Relaxed surfaces of SnVO2 (R-3m)

Miller indices refer to the conventional cell with roughly a = 3.1 Å, c = 20.2 Å. A slab's termination, or an adsorbate's site, needn't be the most stable one. Unless it was free, the lattice is the bulk crystal's, which may come from another functional.

A (0001) slab with C added as an adsorbate (1 C, 32 O, 16 Sn and 16 V atoms), relaxed in RPBE with the first 52 atoms held:
65
Lattice="6.0994 0 0 0 10.9314 0 0 0 28.1822" pbc="T T F"
Sn 1.525 2.834 6.203
Sn 4.575 2.834 6.203
Sn 0 10.843 6.189
Sn 3.05 10.843 6.189
O 1.525 2.75 8.382
O 4.575 2.75 8.382
O 0 10.9 8.375
O 3.05 10.9 8.375
O 0 5.492 8.513
O 3.05 5.492 8.513
O 1.525 8.213 8.524
O 4.575 8.213 8.524
V 1.525 6.337 9.372
V 4.575 6.337 9.372
V 0 9.035 9.392
V 3.05 9.035 9.392
V 1.525 0.889 9.457
V 4.575 0.889 9.457
V 0 3.671 9.463
V 3.05 3.671 9.463
O 0 1.8 10.442
O 3.05 1.8 10.442
O 1.525 4.493 10.481
O 4.575 4.493 10.481
O 0 7.232 10.475
O 3.05 7.232 10.475
O 1.525 9.996 10.458
O 4.575 9.996 10.458
Sn 0 7.253 12.783
Sn 3.05 7.253 12.783
Sn 1.525 9.986 12.802
Sn 4.575 9.986 12.802
Sn 0 1.793 12.881
Sn 3.05 1.793 12.881
Sn 1.525 4.527 12.899
Sn 4.575 4.527 12.899
O 0 1.783 15.224
O 3.05 1.783 15.224
O 1.525 4.547 15.208
O 4.575 4.547 15.208
O 0 7.287 15.201
O 3.05 7.287 15.201
O 1.525 9.979 15.241
O 4.575 9.979 15.241
V 1.525 8.108 16.22
V 4.575 8.108 16.22
V 0 10.89 16.226
V 3.05 10.89 16.226
V 1.525 2.745 16.291
V 4.575 2.745 16.291
V 0 5.442 16.311
V 3.05 5.442 16.311
O 3.047 3.586 17.145
O 0.006 3.55 17.159
O 1.535 6.288 17.17
O 4.568 6.282 17.168
O 1.549 0.851 17.281
O 4.562 0.903 17.278
O 3.044 8.994 17.289
O 6.089 9.005 17.265
Sn 2.976 8.661 19.422
Sn 4.664 1.619 19.504
Sn 1.783 0.548 19.57
Sn 6.046 8.875 19.607
C 5.928 0.02 20.2

A (0001) slab with C added as an adsorbate (1 C, 32 O, 16 Sn and 16 V atoms, net moment 0.1 μB), relaxed in RPBE with the first 52 atoms held:
65
Lattice="6.0994 0 0 0 10.9314 0 0 0 28.1822" pbc="T T F"
Sn 1.525 2.834 6.203
Sn 4.575 2.834 6.203
Sn 0 10.843 6.189
Sn 3.05 10.843 6.189
O 1.525 2.75 8.382
O 4.575 2.75 8.382
O 0 10.9 8.375
O 3.05 10.9 8.375
O 0 5.492 8.513
O 3.05 5.492 8.513
O 1.525 8.213 8.524
O 4.575 8.213 8.524
V 1.525 6.337 9.372
V 4.575 6.337 9.372
V 0 9.035 9.392
V 3.05 9.035 9.392
V 1.525 0.889 9.457
V 4.575 0.889 9.457
V 0 3.671 9.463
V 3.05 3.671 9.463
O 0 1.8 10.442
O 3.05 1.8 10.442
O 1.525 4.493 10.481
O 4.575 4.493 10.481
O 0 7.232 10.475
O 3.05 7.232 10.475
O 1.525 9.996 10.458
O 4.575 9.996 10.458
Sn 0 7.253 12.783
Sn 3.05 7.253 12.783
Sn 1.525 9.986 12.802
Sn 4.575 9.986 12.802
Sn 0 1.793 12.881
Sn 3.05 1.793 12.881
Sn 1.525 4.527 12.899
Sn 4.575 4.527 12.899
O 0 1.783 15.224
O 3.05 1.783 15.224
O 1.525 4.547 15.208
O 4.575 4.547 15.208
O 0 7.287 15.201
O 3.05 7.287 15.201
O 1.525 9.979 15.241
O 4.575 9.979 15.241
V 1.525 8.108 16.22
V 4.575 8.108 16.22
V 0 10.89 16.226
V 3.05 10.89 16.226
V 1.525 2.745 16.291
V 4.575 2.745 16.291
V 0 5.442 16.311
V 3.05 5.442 16.311
O 0.003 3.563 17.161
O 3.051 3.569 17.157
O 1.524 6.291 17.161
O 4.57 6.283 17.174
O 1.526 0.918 17.291
O 4.567 0.858 17.267
O 0.037 9.035 17.273
O 3.029 8.953 17.274
Sn 1.444 1.207 19.43
Sn 3.143 8.195 19.473
Sn 0.283 9.3 19.532
Sn 4.518 0.932 19.636
C 4.425 9.776 20.183

A (0001) slab with C added as an adsorbate (1 C, 32 O, 16 Sn and 16 V atoms, net moment 0.3 μB), relaxed in RPBE with the first 52 atoms held:
65
Lattice="6.0994 0 0 0 10.9314 0 0 0 28.1822" pbc="T T F"
Sn 1.525 2.834 6.203
Sn 4.575 2.834 6.203
Sn 0 10.843 6.189
Sn 3.05 10.843 6.189
O 1.525 2.75 8.382
O 4.575 2.75 8.382
O 0 10.9 8.375
O 3.05 10.9 8.375
O 0 5.492 8.513
O 3.05 5.492 8.513
O 1.525 8.213 8.524
O 4.575 8.213 8.524
V 1.525 6.337 9.372
V 4.575 6.337 9.372
V 0 9.035 9.392
V 3.05 9.035 9.392
V 1.525 0.889 9.457
V 4.575 0.889 9.457
V 0 3.671 9.463
V 3.05 3.671 9.463
O 0 1.8 10.442
O 3.05 1.8 10.442
O 1.525 4.493 10.481
O 4.575 4.493 10.481
O 0 7.232 10.475
O 3.05 7.232 10.475
O 1.525 9.996 10.458
O 4.575 9.996 10.458
Sn 0 7.253 12.783
Sn 3.05 7.253 12.783
Sn 1.525 9.986 12.802
Sn 4.575 9.986 12.802
Sn 0 1.793 12.881
Sn 3.05 1.793 12.881
Sn 1.525 4.527 12.899
Sn 4.575 4.527 12.899
O 0 1.783 15.224
O 3.05 1.783 15.224
O 1.525 4.547 15.208
O 4.575 4.547 15.208
O 0 7.287 15.201
O 3.05 7.287 15.201
O 1.525 9.979 15.241
O 4.575 9.979 15.241
V 1.525 8.108 16.22
V 4.575 8.108 16.22
V 0 10.89 16.226
V 3.05 10.89 16.226
V 1.525 2.745 16.291
V 4.575 2.745 16.291
V 0 5.442 16.311
V 3.05 5.442 16.311
O 3.082 3.545 17.123
O 6.067 3.548 17.122
O 4.575 6.234 17.176
O 1.525 0.884 17.313
O 4.575 0.902 17.308
O 3.088 9.117 17.271
O 6.061 9.117 17.271
C 1.525 6.676 17.43
O 1.527 5.566 18.007
Sn 0.003 8.892 19.428
Sn 3.047 8.894 19.429
Sn 1.525 0.952 19.492
Sn 4.575 1.031 19.483

A (0001) slab with H added as an adsorbate (1 H, 32 O, 16 Sn and 16 V atoms, net moment 0.1 μB), relaxed in r2SCAN with the first 36 atoms held:
65
Lattice="6.0357 0 0 0 10.842 0 0 0 27.7863" pbc="T T F"
Sn 1.509 2.8 6.21
Sn 4.527 2.8 6.21
Sn 0 10.765 6.178
Sn 3.018 10.765 6.178
O 1.509 2.669 8.322
O 4.527 2.669 8.322
O 0 10.816 8.3
O 3.018 10.816 8.3
O 0 5.364 8.441
O 3.018 5.364 8.441
O 1.509 8.126 8.43
O 4.527 8.126 8.43
V 1.509 6.247 9.279
V 4.527 6.247 9.279
V 0 8.925 9.281
V 3.018 8.925 9.281
V 1.509 0.849 9.367
V 4.527 0.849 9.367
V 0 3.616 9.375
V 3.018 3.616 9.375
O 1.509 9.897 10.337
O 4.527 9.897 10.337
O 0 1.736 10.358
O 3.018 1.736 10.358
O 1.509 4.405 10.4
O 4.527 4.405 10.4
O 0 7.141 10.355
O 3.018 7.141 10.355
Sn 0 7.133 12.596
Sn 3.018 7.133 12.596
Sn 1.509 9.845 12.607
Sn 4.527 9.845 12.607
Sn 0 1.718 12.68
Sn 3.018 1.718 12.68
Sn 1.509 4.43 12.691
Sn 4.527 4.43 12.691
O 4.527 4.396 14.908
O 1.509 9.862 14.94
O 3.02 1.67 14.953
O 6.034 1.67 14.953
O 1.509 4.481 14.975
O 0.038 7.153 14.953
O 2.979 7.153 14.953
O 4.527 9.794 14.972
V 1.509 8.026 15.939
V 0.004 10.732 15.939
V 3.014 10.732 15.939
V 1.509 2.647 16.005
V 4.527 2.625 16.006
V 3.077 5.29 15.973
V 5.977 5.29 15.973
V 4.527 7.971 15.968
O 3.022 3.464 16.872
O 6.031 3.464 16.872
O 4.527 6.199 16.885
O 4.527 0.75 17.009
O 1.509 0.775 17.009
O 1.509 6.201 17.021
O 0.019 8.927 17.011
O 2.999 8.927 17.011
H 1.509 6.133 17.983
Sn 1.509 0.94 19.115
Sn 4.527 0.917 19.119
Sn 3.022 8.787 19.125
Sn 6.032 8.787 19.125

A (0001) slab (32 O, 16 Sn and 16 V atoms), relaxed in r2SCAN with the first 36 atoms held:
64
Lattice="6.0357 0 0 0 10.842 0 0 0 27.7863" pbc="T T F"
Sn 1.509 2.8 6.21
Sn 4.527 2.8 6.21
Sn 0 10.765 6.178
Sn 3.018 10.765 6.178
O 1.509 2.669 8.322
O 4.527 2.669 8.322
O 0 10.816 8.3
O 3.018 10.816 8.3
O 0 5.364 8.441
O 3.018 5.364 8.441
O 1.509 8.126 8.43
O 4.527 8.126 8.43
V 1.509 6.247 9.279
V 4.527 6.247 9.279
V 0 8.925 9.281
V 3.018 8.925 9.281
V 1.509 0.849 9.367
V 4.527 0.849 9.367
V 0 3.616 9.375
V 3.018 3.616 9.375
O 1.509 9.897 10.337
O 4.527 9.897 10.337
O 0 1.736 10.358
O 3.018 1.736 10.358
O 1.509 4.405 10.4
O 4.527 4.405 10.4
O 0 7.141 10.355
O 3.018 7.141 10.355
Sn 0 7.133 12.596
Sn 3.018 7.133 12.596
Sn 1.509 9.845 12.607
Sn 4.527 9.845 12.607
Sn 0 1.718 12.68
Sn 3.018 1.718 12.68
Sn 1.509 4.43 12.691
Sn 4.527 4.43 12.691
O 0.001 1.664 14.945
O 3.017 1.664 14.945
O 1.509 4.425 14.926
O 4.527 4.429 14.929
O 0.005 7.158 14.888
O 3.013 7.158 14.888
O 1.509 9.835 14.93
O 4.527 9.816 14.935
V 1.509 7.949 15.909
V 4.527 7.948 15.916
V 0.002 10.712 15.922
V 3.016 10.712 15.922
V 1.509 2.637 15.999
V 4.527 2.638 15.996
V 0.003 5.315 16.01
V 3.015 5.315 16.01
O 1.509 6.186 16.847
O 4.527 6.204 16.845
O 0 3.439 16.851
O 3.018 3.439 16.851
O 4.527 0.746 16.985
O 1.509 0.757 16.99
O 0.006 8.892 16.969
O 3.012 8.892 16.969
Sn 1.509 0.863 19.104
Sn 4.527 0.855 19.1
Sn 0 8.687 19.073
Sn 3.017 8.687 19.073
